Relaxed point defects in W5N6 (P63/mcm)

Each is one defect in a periodic cell, named by the atoms that it adds and removes. Nearby atoms may have rearranged, and its site needn't be the most stable one. Unless it was free, the lattice is the bulk crystal's, which may come from another functional.

One N vacancy (N47W40), relaxed in r2SCAN:
87
Lattice="-9.7524 0 0 4.8762 -8.4459 0 0 0 11.2315" pbc="T T T"
W -2.467 -6.99 0.02
W -4.879 -5.628 0.002
W 0.006 -5.624 0.005
W -4.871 -2.821 0.005
W -0.003 -2.818 0.002
W -7.344 -1.456 0.02
N -5.67 -7.042 1.454
N -0.843 -7.027 1.474
N -3.246 -5.614 1.47
N 1.626 -5.633 1.473
N -5.688 -4.224 1.475
N -0.811 -4.222 1.475
N -3.25 -2.813 1.473
N 1.63 -2.832 1.47
N -5.719 -1.418 1.474
N -0.794 -1.404 1.454
N -3.259 0 1.47
W -2.451 -7.013 2.799
W 2.445 -7.043 2.798
W -4.865 -5.632 2.807
W 0.001 -5.631 2.81
W -2.435 -4.214 2.814
W 2.442 -4.232 2.814
W -4.875 -2.815 2.81
W 0.011 -2.813 2.807
W -7.327 -1.433 2.799
W -2.431 -1.403 2.798
W -9.724 0 2.774
W -4.894 0 2.804
N -5.674 -7.054 4.135
N 1.632 -5.643 4.14
N -5.684 -4.224 4.147
N -0.808 -4.221 4.147
N -3.244 -2.802 4.14
N -0.798 -1.392 4.135
N -8.113 0 4.12
N -3.244 0 4.128
N -0.8 -7.047 4.154
N -3.252 -5.619 4.153
N 1.624 -2.827 4.153
N -5.676 -1.399 4.154
W -2.437 -7.041 5.608
W 2.441 -7.043 5.609
W -4.874 -5.639 5.614
W -0.004 -5.639 5.612
W -4.88 -2.806 5.612
W 0.002 -2.807 5.614
W -7.313 -1.405 5.608
W -2.435 -1.403 5.609
N -4.065 -7.041 7.09
N 0.81 -7.044 7.085
N -1.628 -5.635 7.086
N 3.25 -5.633 7.081
N -4.064 -4.221 7.082
N 0.812 -4.224 7.082
N -6.504 -2.81 7.086
N -1.626 -2.813 7.081
N -4.066 -1.402 7.085
N 0.811 -1.405 7.09
N -6.507 0 7.09
N -1.624 0 7.087
W -2.44 -7.041 8.428
W 2.436 -7.038 8.418
W -4.877 -5.629 8.422
W 0 -5.633 8.42
W -2.437 -4.221 8.418
W 2.439 -4.225 8.418
W -4.877 -2.813 8.42
W 0 -2.817 8.422
W -7.316 -1.405 8.428
W -2.441 -1.408 8.418
W -4.884 0 8.427
W -0.002 0 8.426
N -4.069 -7.031 9.762
N 0.811 -7.039 9.757
N -1.621 -5.631 9.758
N 3.249 -5.631 9.755
N -4.061 -4.218 9.754
N 0.815 -4.227 9.754
N -6.497 -2.814 9.758
N -1.627 -2.815 9.755
N -4.065 -1.406 9.757
N 0.808 -1.415 9.762
N -6.527 0 9.774
N -1.631 0 9.756
W 2.425 -7.042 11.223
W -2.451 -1.404 11.223

Cu in place of one W atom (CuN48W39, net moment 1.6 μB), relaxed in r2SCAN:
88
Lattice="-9.7524 0 0 4.8762 -8.4459 0 0 0 11.2315" pbc="T T T"
W -2.359 -7.084 0
W 2.359 -7.084 0
Cu -4.876 -5.631 0
W 0 -5.648 0
W 0 -2.815 0
W -4.876 -2.724 0
W -7.299 -1.399 0
W -2.453 -1.399 0
N -3.242 -8.444 1.47
N -0.801 -7.053 1.484
N 3.986 -7.049 1.474
N -3.202 -5.692 1.474
N 1.622 -5.639 1.47
N -0.809 -4.227 1.468
N -5.66 -4.15 1.474
N -8.125 -2.81 1.468
N -3.257 -2.808 1.47
N -5.682 -1.39 1.484
N -0.818 -1.409 1.468
N -3.269 -0.003 1.484
W -4.876 -5.631 2.738
W 4.865 -8.44 2.79
W -2.433 -7.038 2.816
W 2.435 -7.043 2.816
W 0.005 -5.629 2.811
W -7.304 -4.216 2.79
W -2.437 -4.236 2.79
W -4.879 -2.811 2.816
W 0 -2.815 2.804
W -7.318 -1.404 2.811
W -2.439 -1.413 2.811
W -4.876 0 2.835
N -5.684 -7.029 4.126
N -3.262 -5.631 4.126
N 1.63 -5.619 4.146
N -5.683 -4.232 4.126
N -0.819 -4.22 4.138
N -3.243 -2.825 4.146
N 1.626 -2.823 4.138
N -0.807 -1.403 4.138
N -8.139 -0.002 4.146
N -0.81 -7.033 4.159
N -5.695 -1.408 4.159
N -3.247 -0.005 4.159
W -2.447 -7.033 5.616
W 2.447 -7.033 5.616
W -4.876 -5.631 5.616
W 0 -5.622 5.616
W -4.876 -2.825 5.616
W 0 -2.815 5.616
W -7.322 -1.412 5.616
W -2.431 -1.412 5.616
N -4.069 -7.029 7.106
N 0.81 -7.033 7.072
N -6.491 -5.631 7.106
N -1.63 -5.619 7.086
N -4.069 -4.232 7.106
N 0.819 -4.22 7.093
N -6.509 -2.825 7.086
N -1.626 -2.823 7.093
N -4.058 -1.408 7.072
N 0.807 -1.403 7.093
N -6.505 -0.005 7.072
N -1.613 -0.002 7.086
W -4.865 -8.44 8.441
W -2.435 -7.043 8.415
W 2.433 -7.038 8.415
W -0.005 -5.629 8.421
W -2.449 -4.216 8.441
W 2.437 -4.236 8.441
W -4.874 -2.811 8.415
W 0 -2.815 8.428
W -7.314 -1.413 8.421
W -2.434 -1.404 8.421
W -4.876 0 8.396
W -4.876 -5.631 8.493
N 0.801 -7.053 9.748
N -4.07 -1.39 9.748
N -6.483 -0.003 9.748
N 3.242 -8.444 9.762
N -3.986 -7.049 9.757
N 3.202 -5.692 9.757
N -1.622 -5.639 9.762
N 0.809 -4.227 9.764
N -4.093 -4.15 9.757
N -6.496 -2.808 9.762
N -1.627 -2.81 9.764
N -8.934 -1.409 9.764

Cu in place of one N atom (CuN47W40), relaxed in r2SCAN:
88
Lattice="-4.8762 -8.4459 0 4.8762 -8.4459 0 0 0 11.2315" pbc="T T T"
W 0.019 -14.057 0.017
W 0.046 -11.272 0.021
W -2.438 -9.914 0.029
W 2.433 -9.853 0.008
W -2.438 -6.975 0.028
W 2.433 -7.035 0.008
W 0.046 -5.617 0.021
W 0.019 -2.832 0.017
Cu -4.539 -8.445 0.293
N -0.797 -15.476 1.494
N -0.787 -12.671 1.492
N -3.222 -11.281 1.49
N 1.644 -11.257 1.492
N -0.829 -9.869 1.489
N 1.633 -8.444 1.495
N -0.828 -7.02 1.489
N -3.222 -5.607 1.49
N 1.644 -5.632 1.492
N -0.787 -4.217 1.492
N -0.797 -1.413 1.494
W 0.033 -14.073 2.829
W -2.415 -12.677 2.833
W 0.018 -11.26 2.827
W -2.433 -9.876 2.818
W 2.455 -9.847 2.826
W -0.003 -8.444 2.819
W -2.433 -7.013 2.818
W 2.455 -7.041 2.826
W 0.018 -5.629 2.827
W -2.415 -4.212 2.833
W 0.033 -2.815 2.829
W -4.841 -8.444 2.853
N -0.785 -15.486 4.172
N -0.79 -12.665 4.166
N -3.232 -11.274 4.175
N 1.646 -11.25 4.159
N -0.786 -9.844 4.167
N -3.219 -8.444 4.157
N 1.64 -8.444 4.154
N -0.786 -7.044 4.167
N -3.232 -5.615 4.175
N 1.646 -5.639 4.159
N -0.79 -4.223 4.166
N -0.785 -1.403 4.171
W 0.02 -14.074 5.631
W 0.013 -11.252 5.629
W -2.415 -9.853 5.625
W 2.448 -9.851 5.628
W -2.415 -7.035 5.625
W 2.448 -7.037 5.628
W 0.013 -5.637 5.629
W 0.02 -2.814 5.631
N -1.611 -14.073 7.093
N 0.834 -12.662 7.096
N -1.607 -11.257 7.101
N -4.045 -9.851 7.092
N 0.829 -9.845 7.103
N -1.606 -8.444 7.102
N 3.266 -8.444 7.094
N -4.045 -7.038 7.092
N 0.829 -7.044 7.103
N -1.607 -5.631 7.1
N 0.834 -4.226 7.096
N -1.611 -2.816 7.093
W 0.016 -14.069 8.427
W -2.418 -12.668 8.432
W 0.02 -11.258 8.435
W 2.455 -9.855 8.431
W -2.417 -9.849 8.435
W -4.862 -8.444 8.409
W 0.013 -8.444 8.444
W -2.417 -7.039 8.435
W 2.455 -7.034 8.432
W 0.02 -5.631 8.435
W -2.418 -4.221 8.432
W 0.016 -2.82 8.426
N -4.049 -9.871 9.747
N -4.049 -7.018 9.747
N -1.608 -14.073 9.767
N 0.835 -12.665 9.768
N -1.602 -11.259 9.777
N 0.832 -9.854 9.772
N -1.63 -8.444 9.788
N 3.267 -8.444 9.763
N 0.832 -7.034 9.772
N -1.602 -5.63 9.777
N 0.835 -4.224 9.768
N -1.608 -2.816 9.767

O in place of one N atom (N47OW40), relaxed in r2SCAN:
88
Lattice="-9.7524 0 0 4.8762 -8.4459 0 0 0 11.2315" pbc="T T T"
W 0.004 -5.626 0.001
W -4.872 -2.819 0.001
N -0.834 -7.042 1.473
N 4.066 -7.048 1.476
N -3.245 -5.639 1.474
N 1.625 -5.629 1.472
N -5.685 -4.226 1.474
N -0.809 -4.22 1.474
N -8.121 -2.807 1.474
N -3.251 -2.817 1.472
N -5.71 -1.404 1.473
N -0.81 -1.398 1.476
O -8.142 0 1.471
N -3.259 0 1.473
W -2.434 -7.022 2.826
W 2.434 -7.039 2.807
W -4.875 -5.633 2.81
W 0.001 -5.628 2.807
W -7.313 -4.223 2.808
W -2.437 -4.223 2.808
W -4.875 -2.818 2.807
W 0.001 -2.813 2.81
W -7.31 -1.424 2.826
W -2.442 -1.407 2.807
W -4.887 0 2.806
W -0.018 0 2.829
N -0.814 -7.035 4.146
N 4.058 -7.046 4.149
N -3.247 -5.625 4.145
N 1.626 -5.631 4.141
N -5.688 -4.226 4.145
N -0.812 -4.22 4.145
N -8.123 -2.821 4.145
N -3.25 -2.815 4.141
N -5.69 -1.411 4.146
N -0.819 -1.4 4.149
N -8.131 0 4.142
N -3.257 0 4.141
W -2.44 -7.038 5.619
W 2.435 -7.037 5.617
W -4.877 -5.63 5.62
W 0 -5.629 5.617
W -4.876 -2.816 5.617
W -0.001 -2.816 5.62
W -7.316 -1.408 5.619
W -2.441 -1.409 5.617
N -4.064 -7.04 7.088
N 0.813 -7.039 7.086
N -6.501 -5.63 7.087
N -1.625 -5.63 7.087
N -4.062 -4.223 7.086
N 0.814 -4.223 7.086
N -6.501 -2.816 7.087
N -1.625 -2.816 7.087
N -4.063 -1.407 7.086
N 0.812 -1.406 7.088
N -6.501 0 7.081
N -1.624 0 7.087
W -2.437 -7.04 8.418
W 2.439 -7.038 8.423
W -4.876 -5.629 8.423
W 0.003 -5.632 8.422
W -2.439 -4.223 8.423
W 2.437 -4.223 8.423
W -4.874 -2.814 8.422
W 0 -2.817 8.423
W -7.313 -1.406 8.418
W -2.437 -1.407 8.423
W -9.751 0 8.424
W -4.876 0 8.42
N -4.062 -7.035 9.759
N 0.814 -7.039 9.759
N -1.628 -5.633 9.761
N 3.252 -5.631 9.761
N -4.064 -4.221 9.759
N 0.813 -4.225 9.759
N -6.505 -2.813 9.761
N -1.624 -2.814 9.761
N -4.063 -1.407 9.759
N 0.814 -1.411 9.759
N -6.497 0 9.751
N -1.624 0 9.759
W -2.416 -6.992 11.204
W 2.437 -7.045 11.229
W -4.87 -5.639 11.229
W 0.007 -2.806 11.229
W -7.292 -1.454 11.204
W -2.439 -1.401 11.229

One interstitial H atom (HN36W30), relaxed in r2SCAN with the lattice free:
67
Lattice="-7.3169 -4.225 -0.0149 7.3169 -4.225 0.0149 0.0228 0 11.258" pbc="T T T"
N -3.256 -5.649 1.433
N -5.687 -4.24 1.447
N -3.256 -2.831 1.433
N -0.807 -7.056 1.461
N 1.622 -5.646 1.469
N -0.813 -4.24 1.464
N 4.067 -4.24 1.479
N 1.622 -2.834 1.469
N -0.807 -1.424 1.461
W -2.466 -4.24 2.726
W -0.004 -5.663 2.805
W 2.433 -4.24 2.809
W -4.877 -2.832 2.786
W -0.004 -2.818 2.805
W 4.884 -2.832 2.806
W -2.433 -1.424 2.791
W 2.439 -1.424 2.801
W 0.006 -0.015 2.796
N -0.801 -7.067 4.135
N -3.25 -5.644 4.118
N 1.62 -5.649 4.138
N -5.678 -4.24 4.121
N 4.075 -4.24 4.143
N -3.25 -2.837 4.118
N 1.62 -2.832 4.138
N -0.801 -1.414 4.135
N -0.825 -4.24 4.24
H -1.74 -4.24 4.728
W 0.069 -5.703 5.643
W -4.858 -2.838 5.607
W 0.069 -2.778 5.643
W 4.907 -2.845 5.629
W -2.41 -1.41 5.614
W 2.458 -1.417 5.622
N 0.843 -7.064 7.109
N -1.592 -5.656 7.09
N 3.28 -5.652 7.102
N -4.036 -4.24 7.083
N 0.849 -4.24 7.102
N 5.715 -4.24 7.106
N -1.592 -2.824 7.09
N 3.28 -2.829 7.102
N 0.843 -1.417 7.109
W 0.029 -5.647 8.439
W -2.409 -4.24 8.425
W 2.467 -4.24 8.439
W -4.848 -2.833 8.424
W 0.029 -2.833 8.439
W 4.903 -2.831 8.442
W -2.413 -1.424 8.427
W 2.469 -1.423 8.439
W 0.024 -0.015 8.439
N 0.837 -7.058 9.774
N -1.601 -5.648 9.766
N 3.277 -5.648 9.776
N -4.038 -4.24 9.762
N 0.84 -4.24 9.776
N 5.716 -4.24 9.78
N -1.601 -2.833 9.766
N 3.277 -2.833 9.776
N 0.837 -1.422 9.774
W 0.026 -5.648 11.246
W -4.859 -2.827 11.23
W 0.026 -2.833 11.246
W 4.901 -2.836 11.249
W -2.416 -1.42 11.234
W 2.458 -1.428 11.245

One interstitial P atom (N48PW40), relaxed in r2SCAN with the lattice free:
89
Lattice="-4.8775 -8.4628 -0.0066 -9.7678 0.0074 0.0066 0.0076 -0.0131 -11.307" pbc="T T T"
N -5.674 -7.083 -9.855
N -8.128 -5.665 -9.881
N -5.674 -4.249 -9.881
N -8.136 -2.818 -9.851
N -10.575 -7.079 -9.839
N -12.994 -5.663 -9.837
N -10.578 -4.237 -9.844
N -3.227 -2.836 -9.839
N -10.571 -1.417 -9.816
N -5.686 -1.412 -9.844
N -8.132 -0.009 -9.816
N -3.243 -0.033 -9.837
W -7.313 -4.244 -8.566
W -12.19 -7.068 -8.486
W -7.308 -7.081 -8.535
W -9.769 -5.659 -8.53
W -4.859 -5.667 -8.535
W -12.199 -4.248 -8.495
W -9.758 -2.834 -8.496
W -4.859 -2.825 -8.53
W -7.311 -1.422 -8.496
W -2.429 -1.432 -8.486
W -9.756 -0.012 -8.475
W -4.866 -0.014 -8.495
N -8.159 -5.696 -7.284
N -5.632 -4.237 -7.284
N -10.549 -7.059 -7.157
N -5.691 -7.053 -7.175
N -10.565 -4.256 -7.165
N -8.132 -2.826 -7.199
N -3.257 -2.848 -7.157
N -5.677 -1.434 -7.165
N -8.101 -8.463 -7.145
N -3.265 -5.671 -7.145
N -10.57 -1.439 -7.138
N -8.114 -0.02 -7.138
W -12.122 -7.098 -5.666
W -7.356 -7.042 -5.704
W -9.752 -5.659 -5.677
W -4.868 -5.605 -5.704
W -9.755 -2.834 -5.655
W -4.868 -2.839 -5.677
W -2.437 -1.506 -5.666
W -7.313 -1.424 -5.655
P -7.053 -4.694 -5.479
N -6.534 -8.452 -4.186
N -8.939 -7.05 -4.164
N -4.058 -7.022 -4.186
N -11.368 -5.652 -4.178
N -4.07 -4.239 -4.164
N -11.385 -2.831 -4.168
N -8.948 -1.411 -4.167
N -4.065 -1.436 -4.178
N -6.5 -0.011 -4.168
N -8.982 -4.217 -4.075
N -6.502 -2.785 -4.075
N -6.519 -5.619 -4.039
W -4.879 -8.459 -2.857
W -12.202 -7.051 -2.843
W -7.333 -7.066 -2.81
W -9.766 -5.645 -2.813
W -4.859 -5.637 -2.81
W -12.202 -4.233 -2.829
W -9.773 -2.805 -2.805
W -4.872 -2.82 -2.813
W -7.329 -1.394 -2.805
W -2.437 -1.414 -2.843
W -4.877 -0.004 -2.829
W -7.339 -4.199 -2.71
N -11.384 -8.454 -1.496
N -13.822 -7.059 -1.498
N -8.952 -7.064 -1.484
N -11.395 -5.647 -1.495
N -6.502 -5.649 -1.454
N -4.051 -4.235 -1.484
N -1.631 -2.823 -1.496
N -8.961 -1.389 -1.481
N -4.056 -1.41 -1.495
N -1.621 -0.014 -1.498
N -8.969 -4.224 -1.44
N -6.502 -2.799 -1.44
W -12.202 -7.053 -0.011
W -7.312 -7.072 -0.017
W -9.781 -5.651 -0.01
W -4.864 -5.659 -0.017
W -9.787 -2.802 0
W -4.86 -2.81 -0.01
W -7.325 -1.38 0
W -2.435 -1.414 -0.011

One interstitial Ni atom (N48NiW40), relaxed in r2SCAN with the lattice free:
89
Lattice="9.7604 -0.0001 0.0001 4.8802 -8.4527 -0.0001 -0.0001 -0.0002 -11.2558" pbc="T T T"
Ni 0.001 -0.003 -11.043
N 4.063 -7.037 -9.765
N 8.943 -7.044 -9.787
N 6.51 -5.635 -9.78
N 11.389 -5.643 -9.787
N 4.073 -4.232 -9.787
N 8.953 -4.225 -9.788
N 1.63 -2.822 -9.78
N 6.509 -2.814 -9.788
N 4.063 -1.413 -9.787
N 8.944 -1.419 -9.766
N 1.638 -0.002 -9.765
N 6.505 -0.002 -9.78
W 9.762 -5.637 -8.45
W 4.882 -2.82 -8.45
W 7.323 -7.042 -8.441
W 12.197 -7.047 -8.44
W 4.885 -5.634 -8.441
W 2.443 -4.23 -8.447
W 7.323 -4.227 -8.447
W 9.765 -2.823 -8.441
W 2.443 -1.415 -8.44
W 7.317 -1.41 -8.441
W 0.001 -0.002 -8.381
W 4.88 -0.002 -8.447
N 4.067 -7.043 -7.092
N 8.95 -7.045 -7.11
N 6.513 -5.63 -7.102
N 11.386 -5.636 -7.11
N 4.068 -4.226 -7.11
N 8.948 -4.231 -7.11
N 1.632 -2.827 -7.102
N 6.506 -2.821 -7.11
N 4.07 -1.412 -7.11
N 8.947 -1.414 -7.092
N 1.631 -0.002 -7.092
N 6.499 -0.002 -7.102
W 7.329 -7.04 -5.635
W 12.193 -7.043 -5.635
W 4.884 -5.628 -5.635
W 9.762 -5.637 -5.636
W 4.882 -2.819 -5.636
W 9.764 -2.829 -5.635
W 2.448 -1.417 -5.635
W 7.313 -1.414 -5.635
N 5.696 -7.043 -4.173
N 10.572 -7.045 -4.16
N 3.252 -5.632 -4.166
N 8.137 -5.634 -4.161
N 5.696 -4.225 -4.161
N 10.576 -4.232 -4.16
N 3.257 -2.822 -4.16
N 8.132 -2.825 -4.166
N 0.816 -1.413 -4.173
N 5.692 -1.411 -4.16
N 3.261 -0.002 -4.166
N 8.132 -0.002 -4.173
W 0.001 -0.002 -2.859
W 7.326 -7.046 -2.831
W 12.2 -7.043 -2.831
W 4.88 -5.634 -2.831
W 9.762 -5.637 -2.82
W 2.441 -4.226 -2.824
W 7.321 -4.23 -2.824
W 4.882 -2.819 -2.82
W 9.76 -2.823 -2.831
W 2.445 -1.411 -2.831
W 7.32 -1.414 -2.831
W 4.884 -0.002 -2.824
N 5.699 -7.04 -1.514
N 10.582 -7.044 -1.484
N 3.254 -5.635 -1.49
N 8.133 -5.644 -1.485
N 5.69 -4.233 -1.485
N 10.571 -4.223 -1.484
N 3.253 -2.813 -1.484
N 8.134 -2.821 -1.49
N 0.818 -1.417 -1.514
N 5.702 -1.412 -1.484
N 3.257 -0.002 -1.49
N 8.128 -0.002 -1.514
W 7.324 -7.041 -0.011
W 12.197 -7.046 -0.011
W 4.885 -5.632 -0.011
W 9.762 -5.637 -0.008
W 4.882 -2.819 -0.008
W 9.765 -2.824 -0.011
W 2.444 -1.415 -0.011
W 7.316 -1.411 -0.011

One interstitial Co atom (CoN48W40, net moment 1.8 μB), relaxed in r2SCAN with the lattice free:
89
Lattice="4.88 8.4523 0 4.88 -8.4523 0 0 0 -11.259" pbc="T T T"
N 4.075 -7.058 -9.779
N 4.067 -4.234 -9.77
N 1.634 -2.829 -9.77
N 6.504 -2.822 -9.781
N 4.075 -1.41 -9.779
N 1.637 -0.012 -9.781
N 6.517 -0.003 -9.781
N 4.073 1.409 -9.781
N 1.624 2.807 -9.781
N 6.513 2.814 -9.77
N 4.064 4.219 -9.779
N 4.073 7.029 -9.781
W 4.883 -5.649 -8.439
W 2.445 -4.234 -8.391
W 4.883 -2.818 -8.439
W 2.451 -1.414 -8.439
W 7.325 -1.416 -8.445
W 0.007 -0.011 -8.444
W 4.887 -0.004 -8.444
W 2.445 1.401 -8.445
W 7.331 1.399 -8.439
W 4.88 2.814 -8.439
W 2.441 4.219 -8.444
W 4.88 5.623 -8.439
N 4.075 -7.057 -7.103
N 4.073 -4.234 -7.092
N 1.63 -2.823 -7.092
N 6.512 -2.824 -7.107
N 4.075 -1.41 -7.103
N 1.632 -0.007 -7.107
N 6.512 -0.008 -7.107
N 4.07 1.402 -7.107
N 1.632 2.809 -7.107
N 6.51 2.808 -7.092
N 4.064 4.219 -7.103
N 4.07 7.036 -7.107
W 4.892 -5.647 -5.631
W 4.892 -2.82 -5.631
W 2.445 -1.407 -5.631
W 7.325 -1.416 -5.631
W 2.445 1.401 -5.631
W 7.325 1.392 -5.631
W 4.877 2.806 -5.631
W 4.877 5.632 -5.631
N 3.259 -5.644 -4.17
N 5.705 -4.234 -4.159
N 3.259 -2.823 -4.17
N 0.814 -1.41 -4.159
N 5.699 -1.416 -4.155
N 3.257 -0.007 -4.155
N 8.137 -0.008 -4.155
N 0.819 1.402 -4.155
N 5.694 1.395 -4.159
N 3.258 2.809 -4.155
N 5.696 4.219 -4.17
N 3.258 5.628 -4.155
W 2.445 -4.234 -2.872
W 4.89 -5.638 -2.824
W 4.89 -2.829 -2.824
W 2.438 -1.414 -2.824
W 7.325 -1.416 -2.817
W 0.003 -0.004 -2.819
W 4.883 -0.011 -2.819
W 2.445 1.401 -2.817
W 7.318 1.399 -2.824
W 4.886 2.803 -2.824
W 2.449 4.219 -2.819
W 4.886 5.634 -2.824
N 3.256 -5.639 -1.492
N 5.706 -4.234 -1.483
N 3.256 -2.829 -1.492
N 0.814 -1.41 -1.483
N 5.697 -1.424 -1.481
N 3.252 -0.012 -1.481
N 8.132 -0.003 -1.481
N 0.817 1.409 -1.481
N 5.694 1.395 -1.483
N 3.265 2.807 -1.481
N 5.702 4.219 -1.492
N 3.265 5.63 -1.481
W 4.903 -5.653 -0.002
Co 2.445 -4.234 -0.002
W 4.903 -2.814 -0.002
W 2.445 -1.395 -0.002
W 7.325 -1.416 -0.002
W 2.445 1.401 -0.002
W 7.325 1.38 -0.002
W 4.866 2.799 -0.002
W 4.866 5.638 -0.002

One interstitial Al atom (AlN48W40), relaxed in r2SCAN with the lattice free:
89
Lattice="4.8795 8.4515 0 4.8795 -8.4515 0 0 0 -11.2586" pbc="T T T"
N 4.08 -7.066 -9.805
N 4.079 -4.244 -9.812
N 1.637 -2.835 -9.812
N 6.511 -2.833 -9.805
N 4.08 -1.423 -9.805
N 1.643 -0.023 -9.805
N 6.522 -0.014 -9.805
N 4.078 1.397 -9.805
N 1.631 2.796 -9.805
N 6.516 2.797 -9.812
N 4.072 4.207 -9.805
N 4.078 7.018 -9.805
W 4.885 -5.662 -8.465
W 2.451 -4.244 -8.514
W 4.885 -2.827 -8.465
W 2.462 -1.428 -8.465
W 7.33 -1.427 -8.472
W 0.015 -0.026 -8.47
W 4.895 -0.011 -8.47
W 2.451 1.39 -8.472
W 7.341 1.391 -8.465
W 4.886 2.808 -8.465
W 2.443 4.207 -8.47
W 4.886 5.606 -8.465
N 4.088 -7.079 -7.126
N 4.025 -4.244 -7.058
N 1.664 -2.881 -7.058
N 6.511 -2.833 -7.137
N 4.088 -1.409 -7.126
N 1.643 -0.023 -7.137
N 6.523 -0.015 -7.137
N 4.078 1.397 -7.137
N 1.631 2.796 -7.137
N 6.543 2.844 -7.058
N 4.057 4.207 -7.126
N 4.078 7.017 -7.137
W 4.944 -5.684 -5.651
Al 2.451 -4.244 -5.651
W 4.944 -2.805 -5.651
W 2.451 -1.366 -5.651
W 7.33 -1.427 -5.651
W 7.33 1.329 -5.651
W 2.451 1.39 -5.651
W 4.837 2.768 -5.651
W 4.837 5.646 -5.651
N 3.238 -5.607 -4.244
N 5.724 -4.244 -4.175
N 3.238 -2.881 -4.244
N 0.814 -1.409 -4.175
N 5.703 -1.434 -4.165
N 3.259 -0.023 -4.165
N 8.138 -0.015 -4.165
N 0.824 1.397 -4.165
N 5.694 1.372 -4.175
N 3.27 2.796 -4.165
N 5.757 4.207 -4.244
N 3.27 5.619 -4.165
W 4.895 -5.643 -2.836
W 2.451 -4.244 -2.788
W 4.895 -2.845 -2.836
W 2.44 -1.428 -2.836
W 7.33 -1.427 -2.83
W 0.007 -0.011 -2.832
W 4.886 -0.026 -2.832
W 2.451 1.39 -2.83
W 7.32 1.391 -2.836
W 4.897 2.79 -2.836
W 2.459 4.207 -2.832
W 4.897 5.625 -2.836
N 3.265 -5.654 -1.49
N 5.709 -4.244 -1.497
N 3.265 -2.835 -1.49
N 0.822 -1.423 -1.497
N 5.703 -1.434 -1.497
N 3.259 -0.023 -1.497
N 8.138 -0.014 -1.497
N 0.823 1.397 -1.497
N 5.701 1.386 -1.497
N 3.27 2.796 -1.497
N 5.702 4.207 -1.49
N 3.27 5.618 -1.497
W 4.894 -5.655 -0.022
W 4.894 -2.834 -0.022
W 2.451 -1.423 -0.022
W 7.33 -1.427 -0.022
W 2.451 1.39 -0.022
W 7.33 1.386 -0.022
W 4.887 2.797 -0.022
W 4.887 5.618 -0.022

One interstitial B atom (BN48W40), relaxed in r2SCAN with the lattice free:
89
Lattice="4.887 8.4646 -0.0112 4.9144 -8.4804 0.0056 0.0065 0.0112 -11.2707" pbc="T T T"
W 4.921 -5.644 -11.252
W 4.927 -2.828 -11.257
W 2.474 -1.414 -11.262
W 7.354 -1.421 -11.257
W 2.456 1.423 -11.258
W 7.342 1.418 -11.267
W 4.892 2.835 -11.262
W 4.897 5.641 -11.263
N 4.1 -7.058 -9.791
N 4.1 -4.226 -9.789
N 6.553 -2.827 -9.774
N 4.114 -1.411 -9.799
N 1.642 0.005 -9.796
N 6.54 -0.015 -9.801
N 4.094 1.42 -9.794
N 1.64 2.836 -9.797
N 6.525 2.84 -9.804
N 4.079 4.244 -9.779
N 6.521 5.639 -9.806
N 4.083 7.069 -9.782
W 4.92 -5.642 -8.456
W 2.477 -1.419 -8.48
W 4.918 -0.003 -8.472
W 2.459 1.422 -8.461
W 7.337 1.418 -8.485
W 4.905 2.833 -8.454
W 7.343 4.241 -8.478
W 4.918 -2.818 -8.449
W 7.367 -1.41 -8.442
W 0.014 0.02 -8.444
W 2.45 4.241 -8.449
W 4.9 5.658 -8.448
N 1.728 -0.052 -7.18
N 8.895 1.453 -7.186
N 1.645 2.846 -7.177
N 4.075 -4.22 -7.125
N 1.648 -2.815 -7.115
N 6.543 -2.815 -7.103
N 4.106 -1.408 -7.129
N 6.542 0.003 -7.12
N 4.112 1.402 -7.131
N 6.532 2.834 -7.135
N 4.095 4.242 -7.109
N 4.089 7.08 -7.109
W 4.662 -5.538 -5.616
W 4.912 -2.76 -5.625
W 2.493 -1.441 -5.633
W 7.374 -1.411 -5.619
W 2.677 1.251 -5.622
W 7.31 1.421 -5.638
W 4.958 2.857 -5.63
W 4.895 5.663 -5.625
N 0.78 1.348 -5.443
N 3.261 5.644 -4.155
N 5.671 -4.24 -4.135
N 3.275 -2.812 -4.123
N 0.826 -1.408 -4.12
N 5.729 -1.414 -4.129
N 3.317 -0.011 -4.116
N 8.172 -0.006 -4.126
B 0.786 1.359 -4.07
N 5.731 1.413 -4.129
N 3.297 2.773 -4.14
N 8.136 2.849 -4.121
N 5.716 4.237 -4.135
W 4.89 -5.632 -2.766
W 4.908 -2.824 -2.793
W 2.453 -1.411 -2.789
W 7.354 -1.425 -2.8
W 4.917 -0.008 -2.778
W 2.482 1.402 -2.772
W 7.356 1.401 -2.794
W 4.904 2.821 -2.798
W 2.441 4.225 -2.818
W 7.339 4.237 -2.783
W 4.893 5.639 -2.805
W 4.866 8.424 -2.716
N 3.28 -2.823 -1.456
N 5.731 -1.423 -1.456
N 5.72 1.412 -1.462
N 3.274 2.849 -1.453
N 5.706 4.234 -1.462
N 3.256 5.635 -1.479
N 5.748 -4.222 -1.447
N 0.839 -1.443 -1.425
N 3.284 -0.026 -1.428
N 8.135 -0.012 -1.431
N 0.819 1.415 -1.433
N 8.139 2.814 -1.434
